Relaxed structures: P42/n Nb3Si(110) on Pnnm RuP2(010)

1 cell of Nb3Si(110) on 5 of RuP2(010), with [001] along [100]; the film is strained by +0.1% and −1.7% in the plane and +0.8% along its normal. The learned potential PET-MAD placed the film on the substrate, for up to three pairs of terminations. DFT then relaxed up to 6 Å on each side of the interface, with the rest of the substrate held and the rest of the film rigid, and the same atoms of each slab alone.

The interface (48 Nb, 80 P, 40 Ru and 16 Si atoms), relaxed in r2SCAN+rVV10:
184
Lattice="0 5.1046 0 -14.4446 0 0 0 0 50.4" pbc="T T F"
P -11.556 4.296 7.003
P -8.667 4.296 7.003
P -5.778 4.296 7.003
P -2.889 4.296 7.003
P 0 4.296 7.003
Ru -13.002 2.588 7.801
Ru -10.113 2.588 7.801
Ru -7.224 2.588 7.801
Ru -4.335 2.588 7.801
Ru -1.447 2.588 7.801
P -11.556 0.857 8.455
P -8.667 0.857 8.455
P -5.778 0.857 8.455
P -2.889 0.857 8.455
P 0 0.857 8.455
P -12.999 3.389 9.894
P -10.11 3.389 9.894
P -7.221 3.389 9.894
P -4.332 3.389 9.894
P -1.443 3.389 9.894
Ru -11.554 0.003 10.666
Ru -8.665 0.003 10.666
Ru -5.776 0.003 10.666
Ru -2.888 0.003 10.666
Ru 0.001 0.003 10.666
P -12.998 1.716 11.382
P -10.109 1.716 11.382
P -7.22 1.716 11.382
P -4.331 1.716 11.382
P -1.442 1.716 11.382
P -11.556 4.277 12.848
P -8.667 4.277 12.848
P -5.778 4.277 12.848
P -2.889 4.277 12.848
P 0 4.277 12.848
Ru -13 2.552 13.593
Ru -10.111 2.552 13.593
Ru -7.222 2.552 13.593
Ru -4.333 2.552 13.593
Ru -1.444 2.552 13.593
P -11.556 0.828 14.337
P -8.667 0.828 14.337
P -5.778 0.828 14.337
P -2.889 0.828 14.337
P 0 0.828 14.337
P -13 3.38 15.794
P -10.111 3.38 15.794
P -7.222 3.38 15.794
P -4.333 3.38 15.794
P -1.444 3.38 15.794
Ru -11.556 0 16.538
Ru -8.667 0 16.538
Ru -5.778 0 16.538
Ru -2.889 0 16.538
Ru 0 0 16.538
P -13 1.724 17.283
P -10.111 1.724 17.283
P -7.222 1.724 17.283
P -4.333 1.724 17.283
P -1.444 1.724 17.283
P -11.556 4.277 18.74
P -8.667 4.277 18.74
P -5.778 4.277 18.74
P -2.889 4.277 18.74
P 0 4.277 18.74
Ru -13 2.552 19.484
Ru -10.111 2.552 19.484
Ru -7.222 2.552 19.484
Ru -4.333 2.552 19.484
Ru -1.444 2.552 19.484
P -11.556 0.828 20.228
P -8.667 0.828 20.228
P -5.778 0.828 20.228
P -2.889 0.828 20.228
P 0 0.828 20.228
P -13 3.38 21.686
P -10.111 3.38 21.686
P -7.222 3.38 21.686
P -4.333 3.38 21.686
P -1.444 3.38 21.686
Ru -11.556 0 22.43
Ru -8.667 0 22.43
Ru -5.778 0 22.43
Ru -2.889 0 22.43
Ru 0 0 22.43
P -13 1.724 23.174
P -10.111 1.724 23.174
P -7.222 1.724 23.174
P -4.333 1.724 23.174
P -1.444 1.724 23.174
P -11.568 4.261 24.596
P -8.654 4.264 24.603
P -5.761 4.263 24.63
P -0.021 4.266 24.629
P -2.888 4.265 24.658
Ru -10.11 2.565 25.325
Ru -7.211 2.55 25.363
Ru -4.324 2.535 25.404
Ru -1.454 2.532 25.409
Ru -13.017 2.556 25.35
P -11.567 0.823 26.071
P -8.657 0.824 26.083
P -5.764 0.813 26.131
P -0.013 0.816 26.131
P -2.89 0.81 26.178
P -10.115 3.483 27.439
P -13.008 3.482 27.51
P -7.217 3.457 27.55
P -4.324 3.401 27.66
P -1.459 3.404 27.694
Ru -11.526 0.025 28.238
Ru -8.714 0.027 28.266
Ru -5.766 5.095 28.345
Ru -14.442 5.093 28.35
Ru -2.912 5.101 28.436
P -10.125 1.813 28.819
P -12.919 1.799 28.876
P -7.257 1.755 28.937
P -4.304 1.709 29.172
P -1.506 1.689 29.224
Nb -7.349 3.932 30.467
Nb -12.897 3.829 30.565
Nb -1.45 3.894 30.589
Nb -4.365 3.823 30.694
Nb -11.419 1.236 30.903
Nb -14.202 1.3 30.9
Nb -8.812 1.434 30.887
Nb -5.941 1.219 30.97
Nb -2.888 1.254 31.404
Nb -10.108 3.969 31.776
Si -7.881 0.003 32.748
Si -0.924 0.192 32.834
Si -4.758 2.367 32.942
Si -12.146 2.706 32.891
Nb -7.404 2.589 33.182
Nb -0.319 2.726 33.162
Nb -12.69 0.101 33.339
Nb -5.332 4.957 33.347
Nb -2.809 3.818 33.563
Nb -10.027 1.332 33.662
Nb -2.983 1.324 34.901
Nb -10.238 3.807 34.931
Nb -0.399 0.12 35.33
Nb -7.621 5.023 35.323
Nb -12.757 2.487 35.413
Nb -5.519 2.679 35.414
Si -8.153 2.439 35.622
Si -0.922 2.695 35.623
Si -5.176 0.156 36.006
Si -12.405 5.007 36.005
Nb -10.169 1.149 36.638
Nb -2.942 4.001 36.634
Nb -7.165 1.235 37.787
Nb -14.391 3.915 37.785
Nb -1.556 1.452 37.871
Nb -8.783 3.704 37.865
Nb -4.171 1.449 38.034
Nb -11.396 3.703 38.03
Nb -13.011 1.24 38.115
Nb -5.786 3.915 38.114
Nb -10.006 1.128 39.212
Nb -2.783 4.024 39.211
Si -0.523 0.159 39.909
Si -7.747 4.993 39.908
Si -12.022 2.416 40.264
Si -4.8 2.74 40.262
Nb -7.374 2.462 40.439
Nb -0.151 2.69 40.437
Nb -5.299 0.146 40.735
Nb -12.52 5.009 40.736
Nb -2.663 1.425 40.781
Nb -9.886 3.727 40.781
Nb -10.265 1.316 42.115
Nb -3.041 3.835 42.113
Nb -0.407 0.142 42.536
Nb -7.63 5.015 42.536
Nb -5.528 2.374 42.722
Nb -12.747 2.779 42.724
Si -8.159 2.491 42.992
Si -0.935 2.665 42.987
Si -12.447 0.273 43.417
Nb -3.039 1.112 43.438
Nb -10.26 4.044 43.441
Si -5.223 4.879 43.415

The strained slab of P42/n Nb3Si(110) alone (48 Nb and 16 Si atoms), relaxed in r2SCAN+rVV10:
64
Lattice="0 5.1046 0 -14.4446 0 0 0 0 25.92" pbc="T T F"
Nb -7.292 3.928 6.5
Nb -11.359 1.381 6.635
Nb -8.859 1.453 6.616
Nb -1.793 3.789 6.612
Nb -14.069 1.413 6.675
Nb -13.303 3.961 6.747
Nb -6.01 1.216 6.827
Nb -4.242 3.809 6.765
Nb -2.879 1.227 7.595
Nb -10.138 3.966 7.604
Si -0.738 0.017 8.554
Si -7.978 0.064 8.602
Si -12.146 2.688 8.74
Si -4.822 2.383 8.874
Nb -7.494 2.625 9.016
Nb -0.331 2.571 9.047
Nb -12.642 0.123 9.189
Nb -5.444 4.979 9.179
Nb -10.046 1.37 9.506
Nb -2.824 3.853 9.548
Nb -3.047 1.366 10.828
Nb -10.27 3.837 10.805
Nb -0.426 0.144 11.154
Nb -7.656 5.04 11.181
Nb -12.788 2.512 11.272
Nb -5.571 2.704 11.308
Si -8.191 2.462 11.488
Si -0.96 2.718 11.49
Si -5.214 0.179 11.873
Si -12.443 5.03 11.872
Nb -10.207 1.172 12.504
Nb -2.98 4.024 12.501
Nb -7.203 1.258 13.654
Nb -1.595 1.475 13.738
Nb -8.821 3.727 13.732
Nb -14.429 3.938 13.652
Nb -4.209 1.472 13.9
Nb -11.434 3.726 13.897
Nb -13.049 1.263 13.982
Nb -5.824 3.938 13.981
Nb -10.044 1.151 15.079
Nb -2.821 4.047 15.078
Si -0.561 0.182 15.776
Si -7.785 5.016 15.775
Si -12.06 2.439 16.13
Si -4.838 2.763 16.128
Nb -7.412 2.485 16.306
Nb -0.189 2.713 16.303
Nb -5.337 0.169 16.601
Nb -2.701 1.448 16.647
Nb -9.924 3.75 16.648
Nb -12.558 5.032 16.602
Nb -10.303 1.339 17.981
Nb -3.079 3.858 17.98
Nb -0.445 0.165 18.402
Nb -7.669 5.038 18.403
Nb -5.566 2.397 18.588
Nb -12.785 2.802 18.591
Si -8.197 2.514 18.858
Si -0.973 2.688 18.854
Si -12.485 0.296 19.284
Nb -3.077 1.135 19.305
Nb -10.298 4.067 19.307
Si -5.261 4.902 19.281

The interface (48 Nb, 80 P, 40 Ru and 16 Si atoms), relaxed in r2SCAN+rVV10:
184
Lattice="0 5.1046 0 -14.4446 0 0 0 0 50.4" pbc="T T F"
P -11.556 4.296 6.991
P -8.667 4.296 6.991
P -5.778 4.296 6.991
P -2.889 4.296 6.991
P 0 4.296 6.991
Ru -13.002 2.588 7.789
Ru -10.113 2.588 7.789
Ru -7.224 2.588 7.789
Ru -4.335 2.588 7.789
Ru -1.447 2.588 7.789
P -11.556 0.857 8.443
P -8.667 0.857 8.443
P -5.778 0.857 8.443
P -2.889 0.857 8.443
P 0 0.857 8.443
P -12.999 3.389 9.882
P -10.11 3.389 9.882
P -7.221 3.389 9.882
P -4.332 3.389 9.882
P -1.443 3.389 9.882
Ru -11.554 0.003 10.654
Ru -8.665 0.003 10.654
Ru -5.776 0.003 10.654
Ru -2.888 0.003 10.654
Ru 0.001 0.003 10.654
P -12.998 1.716 11.37
P -10.109 1.716 11.37
P -7.22 1.716 11.37
P -4.331 1.716 11.37
P -1.442 1.716 11.37
P -11.556 4.277 12.836
P -8.667 4.277 12.836
P -5.778 4.277 12.836
P -2.889 4.277 12.836
P 0 4.277 12.836
Ru -13 2.552 13.58
Ru -10.111 2.552 13.58
Ru -7.222 2.552 13.58
Ru -4.333 2.552 13.58
Ru -1.444 2.552 13.58
P -11.556 0.828 14.325
P -8.667 0.828 14.325
P -5.778 0.828 14.325
P -2.889 0.828 14.325
P 0 0.828 14.325
P -13 3.38 15.782
P -10.111 3.38 15.782
P -7.222 3.38 15.782
P -4.333 3.38 15.782
P -1.444 3.38 15.782
Ru -11.556 0 16.526
Ru -8.667 0 16.526
Ru -5.778 0 16.526
Ru -2.889 0 16.526
Ru 0 0 16.526
P -13 1.724 17.27
P -10.111 1.724 17.27
P -7.222 1.724 17.27
P -4.333 1.724 17.27
P -1.444 1.724 17.27
P -11.556 4.277 18.728
P -8.667 4.277 18.728
P -5.778 4.277 18.728
P -2.889 4.277 18.728
P 0 4.277 18.728
Ru -13 2.552 19.472
Ru -10.111 2.552 19.472
Ru -7.222 2.552 19.472
Ru -4.333 2.552 19.472
Ru -1.444 2.552 19.472
P -11.556 0.828 20.216
P -8.667 0.828 20.216
P -5.778 0.828 20.216
P -2.889 0.828 20.216
P 0 0.828 20.216
P -13 3.38 21.673
P -10.111 3.38 21.673
P -7.222 3.38 21.673
P -4.333 3.38 21.673
P -1.444 3.38 21.673
Ru -11.556 0 22.417
Ru -8.667 0 22.417
Ru -5.778 0 22.417
Ru -2.889 0 22.417
Ru 0 0 22.417
P -13 1.724 23.162
P -10.111 1.724 23.162
P -7.222 1.724 23.162
P -4.333 1.724 23.162
P -1.444 1.724 23.162
P -14.442 4.282 24.627
P -11.544 4.264 24.615
P -8.649 4.259 24.624
P -5.792 4.261 24.613
P -2.884 4.274 24.596
Ru -4.33 2.564 25.326
Ru -1.44 2.568 25.342
Ru -10.103 2.548 25.354
Ru -7.222 2.514 25.397
Ru -13 2.567 25.359
P -11.541 0.826 26.114
P -8.641 0.808 26.128
P -5.783 0.815 26.111
P -2.876 0.84 26.083
P -0.013 0.845 26.148
P -10.073 3.448 27.503
P -12.999 3.523 27.503
P -4.293 3.502 27.455
P -1.47 3.476 27.497
P -7.207 3.386 27.723
Ru -11.514 0.013 28.298
Ru -8.701 0.001 28.297
Ru -2.897 0.078 28.254
Ru -0.045 0.056 28.315
Ru -5.686 5.057 28.261
P -4.401 1.798 28.744
P -12.999 1.777 28.794
P -9.998 1.806 28.959
P -1.624 1.929 28.981
P -7.713 2.013 29.537
Nb -7.12 4.695 30.562
Nb -14.315 2.305 30.825
Nb -4.448 0.728 30.869
Nb -11.655 1.224 30.883
Nb -9.685 3.435 30.856
Nb -2.405 3.591 30.897
Si -4.983 3.306 31.006
Si -12.229 3.821 31.017
Si -9.261 0.803 31.583
Si -2.042 1.048 31.553
Nb -7.056 2.115 32.018
Nb -14.285 4.901 32.118
Nb -4.036 2.155 33.304
Nb -11.242 4.876 33.314
Nb -12.849 2.435 33.397
Nb -5.643 4.603 33.378
Nb -8.24 4.617 33.545
Nb -9.862 2.204 33.623
Nb -1.037 2.392 33.56
Nb -2.66 4.831 33.635
Nb -6.859 2.062 34.776
Nb -14.088 4.956 34.797
Si -4.626 0.81 35.402
Si -11.848 1.096 35.409
Si -8.879 3.389 35.795
Si -1.647 3.645 35.795
Nb -4.274 3.404 35.944
Nb -11.494 3.6 35.945
Nb -9.398 0.866 36.159
Nb -2.175 1.063 36.155
Nb -13.998 2.296 36.406
Nb -6.776 4.723 36.408
Nb -7.097 2.292 37.799
Nb -14.319 4.719 37.801
Nb -11.701 0.847 38.049
Nb -4.475 1.041 38.044
Nb -2.377 3.416 38.259
Nb -9.599 3.608 38.262
Si -12.224 3.369 38.409
Si -4.993 3.625 38.411
Si -2.031 0.833 38.793
Si -9.247 1.086 38.793
Nb -14.238 2.079 39.407
Nb -7.011 4.93 39.404
Nb -11.253 2.185 40.548
Nb -4.034 4.824 40.547
Nb -5.601 2.335 40.643
Nb -12.825 4.671 40.642
Nb -8.249 2.416 40.839
Nb -1.029 4.599 40.837
Nb -2.603 2.135 40.931
Nb -9.822 4.875 40.932
Nb -14.049 2.11 42.102
Nb -6.829 4.898 42.103
Si -11.783 0.854 42.712
Si -4.562 1.049 42.714
Nb -11.452 3.421 43.043
Nb -4.226 3.589 43.037
Nb -2.044 0.794 43.247
Nb -9.266 1.111 43.246
Si -1.644 3.337 43.266
Si -8.87 3.673 43.27
Nb -6.686 2.33 43.448
Nb -13.911 4.685 43.449

The strained slab of P42/n Nb3Si(110) alone (48 Nb and 16 Si atoms), relaxed in r2SCAN+rVV10:
64
Lattice="0 5.1046 0 -14.4446 0 0 0 0 25.92" pbc="T T F"
Nb -14.387 2.373 6.635
Nb -7.165 4.7 6.633
Nb -4.606 0.775 6.825
Nb -11.827 1.193 6.827
Si -5.025 3.312 6.78
Si -12.247 3.761 6.783
Nb -9.687 3.44 7.077
Nb -2.465 3.635 7.076
Si -9.298 0.887 7.281
Si -2.077 1.083 7.283
Nb -7.053 2.112 7.959
Nb -14.274 4.964 7.959
Nb -4.06 2.144 9.118
Nb -11.279 4.929 9.12
Nb -12.832 2.479 9.211
Nb -5.611 4.595 9.208
Nb -1.045 2.386 9.411
Nb -8.267 4.69 9.409
Nb -9.834 2.2 9.505
Nb -2.614 4.875 9.504
Nb -6.848 2.105 10.669
Nb -14.066 4.972 10.667
Si -4.62 0.83 11.248
Si -11.843 1.13 11.252
Si -8.866 3.417 11.653
Si -1.635 3.673 11.653
Nb -4.261 3.432 11.802
Nb -11.481 3.628 11.802
Nb -9.385 0.894 12.016
Nb -2.162 1.091 12.012
Nb -13.985 2.324 12.264
Nb -6.763 4.751 12.265
Nb -7.084 2.321 13.656
Nb -14.306 4.747 13.659
Nb -11.688 0.876 13.907
Nb -4.462 1.07 13.902
Nb -2.364 3.445 14.116
Nb -9.586 3.636 14.119
Si -12.211 3.398 14.266
Si -4.98 3.654 14.268
Si -2.018 0.862 14.65
Si -9.234 1.115 14.651
Nb -14.225 2.107 15.264
Nb -6.998 4.958 15.261
Nb -11.24 2.213 16.405
Nb -4.021 4.853 16.405
Nb -5.588 2.364 16.5
Nb -12.812 4.699 16.5
Nb -8.236 2.444 16.696
Nb -1.016 4.628 16.694
Nb -2.59 2.164 16.789
Nb -9.809 4.903 16.79
Nb -14.036 2.138 17.96
Nb -6.816 4.926 17.96
Si -11.77 0.883 18.569
Si -4.549 1.078 18.571
Nb -11.439 3.45 18.9
Nb -4.213 3.618 18.894
Nb -2.031 0.822 19.105
Nb -9.253 1.14 19.104
Si -1.631 3.366 19.124
Si -8.857 3.701 19.128
Nb -6.673 2.359 19.306
Nb -13.898 4.713 19.306
